Relaxed structures from a DFT study of a vacancy of O next to a vacancy of O in HfO2 (P21/c)

They can include metastable forms and reference structures, such as a clean host or a free molecule. Learned potentials proposed many of the starting structures, and made any amorphous part.

A periodic cell (Hf96O190), relaxed in r2SCAN:
286
Lattice="11.9696 0 -10.4452 -14.469 -5.1817 -5.2226 -8.4842 10.3633 -10.4452" pbc="T T T"
O -6.547 6.442 -23.642
O -11.173 3.925 -23.391
O -4.248 6.915 -22.695
Hf -7.631 2.808 -22.416
Hf -2.52 7.99 -22.415
Hf -10.528 5.399 -21.981
Hf -5.415 5.4 -21.988
O -13.915 4.319 -21.71
O -8.806 4.318 -21.705
O -6.99 1.335 -21.003
O -6.987 6.516 -21.016
O -1.876 6.517 -21.004
O -11.606 3.845 -20.78
O -6.494 3.846 -20.782
O -1.382 9.028 -20.778
O -4.679 0.86 -20.076
O -9.79 6.044 -20.08
O -4.68 6.042 -20.082
O 0.432 6.037 -20.074
Hf -13.175 4.962 -19.802
Hf -8.066 4.963 -19.807
Hf -2.956 4.964 -19.806
Hf 2.158 10.146 -19.803
Hf -10.964 2.374 -19.367
Hf -5.853 2.373 -19.368
Hf -5.852 7.554 -19.373
Hf -0.738 7.554 -19.369
O -14.35 3.447 -19.097
O -9.24 3.453 -19.093
O -4.128 3.452 -19.094
O -4.125 8.629 -19.098
O 0.989 8.629 -19.097
O -7.426 1.256 -18.39
O -2.314 1.254 -18.39
O -12.541 6.44 -18.394
O -7.424 6.438 -18.398
O -2.311 6.435 -18.394
O 2.805 6.431 -18.391
O -6.932 -1.256 -18.161
O -12.041 3.927 -18.168
O -6.93 3.926 -18.168
O -1.818 3.926 -18.167
O -17.184 3.983 -18.18
O -1.815 9.104 -18.167
O -10.228 1.73 -17.464
O -5.116 1.729 -17.465
O -0.006 1.734 -17.462
O -10.226 6.91 -17.467
O -5.115 6.91 -17.469
O -0.002 6.909 -17.465
O 5.113 6.911 -17.466
Hf -3.392 -2.373 -17.191
Hf -13.614 2.81 -17.19
Hf -8.503 2.809 -17.19
Hf -3.392 2.808 -17.191
Hf 1.716 2.81 -17.186
Hf -8.502 7.99 -17.194
Hf -3.39 7.986 -17.195
Hf 1.725 7.987 -17.193
Hf -11.4 0.218 -16.752
Hf -6.289 0.218 -16.752
Hf -1.181 0.22 -16.756
Hf -16.506 5.407 -16.776
Hf -11.403 5.402 -16.755
Hf -6.289 5.399 -16.758
Hf -1.177 5.398 -16.759
Hf 3.941 5.397 -16.755
O -9.676 -0.861 -16.476
O -4.565 -0.863 -16.478
O -19.917 4.304 -16.478
O -14.775 4.324 -16.488
O -9.677 4.321 -16.482
O -4.563 4.32 -16.481
O 0.552 4.32 -16.482
O -4.551 9.507 -16.489
O -2.746 -3.846 -15.781
O -12.973 1.336 -15.779
O -7.862 1.336 -15.776
O -2.75 1.337 -15.778
O 2.361 1.342 -15.778
O -12.973 6.52 -15.781
O -7.86 6.517 -15.783
O -2.747 6.514 -15.784
O 2.366 6.516 -15.78
O -2.254 -1.334 -15.555
O -17.596 3.838 -15.563
O -12.473 3.846 -15.554
O -7.366 3.847 -15.555
O -2.253 3.848 -15.555
O 2.86 3.849 -15.552
O -7.363 9.029 -15.558
O -2.248 9.022 -15.558
O -7.368 -1.334 -15.542
O -0.428 -4.309 -14.868
O -5.55 0.864 -14.853
O -10.664 6.045 -14.853
O -5.551 6.043 -14.856
O -0.439 6.043 -14.853
O 4.676 6.043 -14.854
O -15.771 6.052 -14.854
O -10.665 0.86 -14.849
O -0.441 0.863 -14.848
O 4.664 0.857 -14.846
Hf -8.941 -0.218 -14.57
Hf -3.828 -0.217 -14.578
Hf 1.286 -0.21 -14.586
Hf -19.164 4.96 -14.595
Hf -14.053 4.965 -14.584
Hf -8.941 4.964 -14.58
Hf -3.828 4.967 -14.58
Hf 1.29 4.966 -14.577
Hf 6.402 4.965 -14.578
Hf -3.811 10.145 -14.581
Hf -6.728 -2.81 -14.133
Hf -1.609 -2.808 -14.147
Hf -16.952 2.375 -14.149
Hf -11.836 2.375 -14.142
Hf -6.725 2.373 -14.142
Hf -1.612 2.377 -14.142
Hf 3.503 2.378 -14.14
Hf -11.84 7.557 -14.145
Hf -6.724 7.556 -14.146
Hf -1.603 7.553 -14.149
O -10.108 -1.734 -13.864
O -5.005 -1.726 -13.863
O 0.114 -1.724 -13.877
O -20.341 3.46 -13.87
O -15.226 3.453 -13.875
O -10.11 3.451 -13.87
O -4.999 3.453 -13.869
O 0.115 3.454 -13.871
O 5.228 3.453 -13.867
O -10.115 8.636 -13.871
O -5.002 8.633 -13.873
O -3.181 -3.926 -13.17
O -13.41 1.256 -13.168
O -8.296 1.254 -13.163
O -3.183 1.257 -13.168
O 1.928 1.26 -13.168
O 7.04 1.257 -13.165
O -13.41 6.438 -13.169
O -8.298 6.437 -13.169
O -3.18 6.45 -13.174
O 1.931 6.437 -13.169
O 2.429 -1.251 -12.961
O -12.915 -1.257 -12.944
O -7.808 -1.26 -12.917
O -2.69 -1.256 -12.943
O -18.029 3.928 -12.95
O -12.915 3.926 -12.945
O -7.802 3.924 -12.942
O -2.691 3.932 -12.944
O 2.425 3.928 -12.942
O -7.805 9.108 -12.947
O -0.867 -3.456 -12.25
O -5.986 -3.458 -12.236
O -16.215 1.731 -12.243
O -11.1 1.729 -12.238
O -5.984 1.722 -12.243
O -0.875 1.734 -12.239
O 4.238 1.734 -12.238
O 9.352 1.729 -12.241
O -11.102 6.913 -12.241
O -5.986 6.907 -12.245
O -0.881 6.925 -12.239
Hf -9.383 -2.373 -11.951
Hf -4.263 -2.373 -11.966
Hf 0.856 -2.371 -11.98
Hf -14.489 2.807 -11.971
Hf -9.374 2.807 -11.964
Hf -4.262 2.807 -11.967
Hf 0.851 2.809 -11.967
Hf 5.965 2.809 -11.962
Hf -9.377 7.99 -11.969
Hf -4.268 7.992 -11.973
Hf -7.157 -4.972 -11.527
Hf -17.385 0.217 -11.533
Hf -12.273 0.216 -11.529
Hf -7.162 0.222 -11.518
Hf -2.045 0.217 -11.532
Hf 3.068 0.217 -11.536
Hf 8.178 0.218 -11.53
Hf -12.273 5.398 -11.534
Hf -7.161 5.398 -11.532
Hf -2.046 5.402 -11.533
O -15.662 -0.864 -11.26
O -10.554 -0.87 -11.259
O -0.318 -0.863 -11.263
O 4.794 -0.859 -11.26
O -15.661 4.322 -11.264
O -10.547 4.321 -11.26
O -5.437 4.317 -11.258
O -0.319 4.327 -11.262
O -10.55 9.504 -11.26
O -5.443 -0.872 -11.245
O -3.618 -3.848 -10.558
O -13.852 1.335 -10.559
O -8.73 1.344 -10.55
O -3.616 1.335 -10.557
O 1.496 1.335 -10.558
O -8.733 6.517 -10.557
O -3.621 6.513 -10.562
O -8.738 -3.845 -10.521
O 6.605 1.336 -10.549
O -13.353 -1.338 -10.332
O -8.247 -1.323 -10.271
O -3.125 -1.336 -10.332
O 1.992 -1.336 -10.341
O -13.352 3.846 -10.334
O -3.123 3.846 -10.333
O 1.989 3.846 -10.331
O -8.236 3.85 -10.328
O -8.24 9.029 -10.334
O -6.423 -4.34 -9.628
O -11.55 0.858 -9.625
O -6.409 0.878 -9.635
O -1.306 0.859 -9.631
O 3.804 0.859 -9.63
O 8.916 0.863 -9.627
O -6.42 6.047 -9.633
O -1.31 6.042 -9.631
Hf -14.923 -0.22 -9.358
Hf -4.698 -0.219 -9.352
Hf 0.419 -0.218 -9.36
Hf 5.529 -0.217 -9.354
Hf -9.81 4.961 -9.357
Hf -4.696 4.965 -9.358
Hf 0.417 4.965 -9.356
Hf -9.82 -0.226 -9.337
Hf -12.7 -2.816 -8.92
Hf -7.597 -2.831 -8.923
Hf -2.48 -2.808 -8.922
Hf -12.712 2.372 -8.923
Hf -7.589 2.372 -8.917
Hf -2.48 2.373 -8.921
Hf 2.634 2.373 -8.921
Hf -7.594 7.556 -8.923
O -10.975 3.438 -8.651
O -16.1 -1.728 -8.646
O -10.986 -1.719 -8.636
O -5.894 -1.697 -8.619
O -0.754 -1.729 -8.65
O -5.871 3.457 -8.646
O -0.754 3.451 -8.649
O -9.141 1.198 -7.933
O -4.052 1.256 -7.943
O 1.062 1.254 -7.945
O 6.168 1.251 -7.929
O -4.055 6.439 -7.948
O -13.785 -1.258 -7.719
O -3.557 -1.258 -7.722
O 1.558 -1.257 -7.725
O -8.676 3.914 -7.717
O -3.559 3.926 -7.722
O -11.947 -3.485 -7.048
O -6.856 -3.463 -7.032
O -6.854 1.731 -7.017
O -1.741 1.727 -7.019
O 3.372 1.727 -7.021
Hf -10.244 -2.351 -6.744
Hf -5.141 -2.365 -6.748
Hf -5.133 2.808 -6.745
Hf -0.016 2.806 -6.745
Hf -13.143 -4.963 -6.315
Hf -8.045 0.219 -6.309
Hf -2.917 0.217 -6.31
Hf 2.203 0.214 -6.31
O -6.326 -0.869 -6.033
O -1.192 -0.863 -6.036
O -11.419 -0.842 -6.039
O -6.305 4.32 -6.034
O -9.594 -3.859 -5.397
O -4.493 1.334 -5.333
O 0.631 1.331 -5.333
O -9.103 -1.337 -5.146
O -4.003 -1.331 -5.112
O -3.996 3.846 -5.107
O -2.18 0.863 -4.409
O 2.954 0.869 -4.412
Hf -5.575 -0.214 -4.135
Hf -0.455 -0.217 -4.136
Hf -8.459 -2.809 -3.717
Hf -3.355 2.373 -3.696
O -6.744 -1.726 -3.425
O 0.185 1.259 -2.723
O -4.435 -1.254 -2.5

A periodic cell (Hf96O190, charge -1, net moment 1 μB), relaxed in r2SCAN:
286
Lattice="11.9696 0 -10.4452 -14.469 -5.1817 -5.2226 -8.4842 10.3633 -10.4452" pbc="T T T"
O -6.557 6.439 -23.616
O -11.176 3.925 -23.39
O -4.248 6.91 -22.696
Hf -7.636 2.806 -22.418
Hf -2.523 7.99 -22.424
Hf -10.53 5.399 -21.981
Hf -5.415 5.398 -21.982
O -13.917 4.317 -21.707
O -8.807 4.318 -21.704
O -6.993 1.336 -21.001
O -6.99 6.515 -21.004
O -1.879 6.518 -21.006
O -11.607 3.846 -20.778
O -6.497 3.846 -20.779
O -1.385 9.028 -20.781
O -4.683 0.86 -20.074
O -9.792 6.043 -20.078
O -4.679 6.044 -20.08
O 0.432 6.04 -20.076
Hf -13.18 4.964 -19.803
Hf -8.068 4.964 -19.804
Hf -2.954 4.962 -19.804
Hf 2.157 10.148 -19.809
Hf -10.968 2.374 -19.366
Hf -5.855 2.372 -19.367
Hf -5.852 7.554 -19.371
Hf -0.739 7.553 -19.371
O -14.353 3.451 -19.092
O -9.243 3.454 -19.09
O -4.133 3.455 -19.092
O -4.128 8.634 -19.096
O 0.987 8.632 -19.097
O -7.43 1.258 -18.388
O -2.328 1.257 -18.389
O -12.533 6.435 -18.395
O -7.424 6.437 -18.393
O -2.313 6.438 -18.394
O 2.802 6.427 -18.392
O -6.936 -1.254 -18.163
O -17.159 3.937 -18.166
O -12.044 3.926 -18.164
O -6.933 3.927 -18.165
O -1.825 3.929 -18.163
O -1.818 9.104 -18.168
O -10.229 1.73 -17.462
O -5.122 1.732 -17.463
O -0.021 1.731 -17.455
O -10.224 6.909 -17.465
O -5.115 6.91 -17.468
O -0.005 6.913 -17.466
O 5.106 6.91 -17.464
Hf -3.395 -2.375 -17.198
Hf -13.618 2.811 -17.187
Hf -8.505 2.81 -17.187
Hf -3.393 2.808 -17.191
Hf 1.712 2.798 -17.188
Hf -8.503 7.992 -17.191
Hf -3.39 7.99 -17.192
Hf 1.722 7.988 -17.193
Hf -11.402 0.217 -16.754
Hf -6.293 0.218 -16.753
Hf -16.519 5.416 -16.758
Hf -11.404 5.402 -16.754
Hf -6.29 5.4 -16.754
Hf -1.177 5.4 -16.755
Hf 3.929 5.389 -16.759
Hf -1.189 0.218 -16.748
O -9.676 -0.858 -16.476
O -4.571 -0.86 -16.483
O -19.905 4.319 -16.483
O -14.79 4.323 -16.482
O -9.679 4.32 -16.478
O -4.566 4.321 -16.479
O 0.547 4.328 -16.48
O -4.558 9.5 -16.481
O -2.748 -3.845 -15.785
O -12.973 1.336 -15.777
O -7.868 1.337 -15.771
O -2.759 1.339 -15.773
O 2.358 1.329 -15.828
O -12.973 6.519 -15.781
O -7.861 6.518 -15.779
O -2.75 6.518 -15.78
O 2.362 6.517 -15.781
O -2.271 -1.335 -15.552
O -17.593 3.845 -15.556
O -12.478 3.846 -15.552
O -7.368 3.848 -15.554
O -2.256 3.849 -15.552
O 2.855 3.847 -15.552
O -7.364 9.028 -15.557
O -2.25 9.028 -15.555
O -7.371 -1.334 -15.547
O -0.435 -4.312 -14.86
O -5.556 0.862 -14.855
O 4.661 0.859 -14.852
O -15.774 6.043 -14.854
O -10.665 6.047 -14.852
O -5.551 6.045 -14.854
O -0.44 6.047 -14.852
O 4.669 6.045 -14.854
O -10.665 0.859 -14.845
O -0.439 0.871 -14.849
Hf -8.941 -0.219 -14.567
Hf -3.833 -0.218 -14.578
Hf 1.287 -0.217 -14.605
Hf -19.163 4.97 -14.588
Hf -14.054 4.963 -14.581
Hf -8.942 4.965 -14.576
Hf -3.828 4.965 -14.577
Hf 1.287 4.965 -14.577
Hf 6.396 4.966 -14.578
Hf -3.818 10.156 -14.577
Hf 3.511 2.358 -14.169
Hf -6.73 -2.811 -14.14
Hf -1.608 -2.804 -14.148
Hf -16.952 2.371 -14.144
Hf -11.835 2.374 -14.134
Hf -6.728 2.372 -14.138
Hf -1.613 2.376 -14.141
Hf -11.843 7.565 -14.146
Hf -6.722 7.558 -14.14
Hf -1.61 7.557 -14.142
O -10.106 -1.737 -13.87
O -5.002 -1.732 -13.871
O 0.11 -1.718 -13.858
O -15.225 3.449 -13.871
O -20.342 3.456 -13.872
O -10.109 3.454 -13.863
O -5.002 3.454 -13.869
O 0.108 3.46 -13.869
O 5.224 3.457 -13.869
O -10.112 8.638 -13.872
O -4.995 8.635 -13.871
O -3.18 -3.926 -13.174
O -13.404 1.255 -13.163
O -3.184 1.255 -13.168
O 1.929 1.26 -13.189
O 7.036 1.257 -13.175
O -13.41 6.437 -13.171
O -8.297 6.438 -13.167
O -3.182 6.439 -13.168
O 1.929 6.442 -13.168
O -8.301 1.254 -13.148
O 2.428 -1.253 -12.965
O -12.909 -1.257 -12.938
O -7.803 -1.26 -12.924
O -2.69 -1.255 -12.945
O -18.03 3.926 -12.946
O -12.917 3.926 -12.942
O -7.8 3.925 -12.942
O -2.694 3.927 -12.939
O 2.42 3.933 -12.941
O -7.801 9.11 -12.946
O -5.983 1.719 -12.255
O -5.982 -3.459 -12.244
O -0.872 -3.453 -12.244
O -16.214 1.726 -12.241
O -11.097 1.738 -12.23
O -0.871 1.732 -12.243
O 4.233 1.737 -12.243
O 9.347 1.729 -12.245
O -11.102 6.915 -12.242
O -5.985 6.908 -12.241
O -0.875 6.913 -12.238
Hf -4.26 -2.375 -11.971
Hf 0.855 -2.371 -11.975
Hf -14.484 2.799 -11.967
Hf -9.37 2.809 -11.951
Hf -4.265 2.804 -11.965
Hf 0.857 2.812 -11.972
Hf 5.959 2.809 -11.97
Hf -9.375 7.992 -11.969
Hf -4.261 7.99 -11.967
Hf -9.385 -2.358 -11.943
Hf -7.161 -4.965 -11.536
Hf -17.39 0.212 -11.531
Hf -12.236 0.208 -11.504
Hf -7.16 0.218 -11.508
Hf -2.04 0.219 -11.535
Hf 3.068 0.22 -11.546
Hf 8.173 0.217 -11.542
Hf -12.273 5.401 -11.532
Hf -7.164 5.393 -11.524
Hf -2.045 5.398 -11.526
O -15.663 -0.865 -11.256
O -10.534 -0.859 -11.261
O -5.434 -0.87 -11.264
O -0.317 -0.862 -11.258
O 4.792 -0.859 -11.268
O -15.663 4.316 -11.261
O -10.553 4.321 -11.259
O -5.439 4.313 -11.253
O -0.318 4.32 -11.255
O -10.552 9.504 -11.264
O -8.728 -3.847 -10.561
O -3.617 -3.848 -10.56
O -13.845 1.333 -10.55
O -3.602 1.336 -10.561
O 1.497 1.335 -10.566
O 6.604 1.336 -10.561
O -8.734 6.519 -10.557
O -3.616 6.517 -10.556
O -8.739 1.341 -10.512
O -13.349 -1.334 -10.328
O -8.231 -1.329 -10.285
O -3.114 -1.338 -10.339
O 1.994 -1.337 -10.342
O -13.354 3.845 -10.332
O -8.246 3.848 -10.334
O -3.126 3.846 -10.328
O 1.992 3.847 -10.329
O -8.242 9.029 -10.334
O -6.354 0.902 -9.674
O -6.421 -4.328 -9.633
O -11.53 0.867 -9.604
O -1.302 0.861 -9.63
O 3.803 0.859 -9.637
O 8.914 0.861 -9.635
O -6.422 6.045 -9.63
O -1.306 6.041 -9.627
Hf -14.923 -0.22 -9.356
Hf -4.685 -0.218 -9.365
Hf 0.42 -0.217 -9.36
Hf 5.529 -0.216 -9.359
Hf -9.808 4.948 -9.355
Hf -4.705 4.951 -9.348
Hf 0.423 4.965 -9.349
Hf -9.752 -0.18 -9.249
Hf -12.68 -2.805 -8.916
Hf -7.585 -2.798 -8.925
Hf -2.48 -2.808 -8.922
Hf -7.609 2.313 -8.901
Hf -12.712 2.363 -8.92
Hf -2.478 2.375 -8.915
Hf 2.637 2.373 -8.92
Hf -7.597 7.555 -8.923
O -10.94 -1.751 -8.67
O -5.852 -1.731 -8.659
O -0.751 -1.732 -8.65
O -16.107 -1.726 -8.648
O -10.991 3.448 -8.647
O -5.868 3.458 -8.627
O -0.752 3.453 -8.645
O -9.155 -3.901 -7.949
O 6.175 1.249 -7.949
O -4.051 1.254 -7.944
O 1.063 1.254 -7.95
O -4.057 6.435 -7.944
O -13.792 -1.254 -7.724
O -3.545 -1.256 -7.724
O 1.557 -1.258 -7.725
O -8.688 3.901 -7.719
O -3.55 3.923 -7.716
O -11.975 -3.457 -7.041
O -6.852 -3.447 -7.02
O -1.735 1.727 -7.02
O 3.372 1.725 -7.021
O -6.903 1.751 -6.997
Hf -10.234 -2.312 -6.767
Hf -5.163 2.806 -6.751
Hf -5.131 -2.362 -6.747
Hf -0.011 2.811 -6.742
Hf -8.091 0.18 -6.418
Hf -13.138 -4.951 -6.32
Hf -2.92 0.221 -6.311
Hf 2.2 0.216 -6.312
O -6.313 -0.867 -6.064
O -11.489 -0.902 -5.994
O -1.19 -0.86 -6.039
O -6.312 4.329 -6.031
O -9.597 -3.847 -5.334
O -4.494 1.334 -5.34
O 0.632 1.335 -5.337
O -9.104 -1.34 -5.156
O -3.997 -1.332 -5.117
O -4.006 3.847 -5.108
O -2.181 0.865 -4.411
O 2.938 0.853 -4.414
Hf -5.606 -0.208 -4.164
Hf -0.453 -0.211 -4.137
Hf -8.473 -2.808 -3.716
Hf -3.363 2.371 -3.703
O -6.745 -1.738 -3.437
O 0.176 1.259 -2.729
O -4.439 -1.255 -2.505
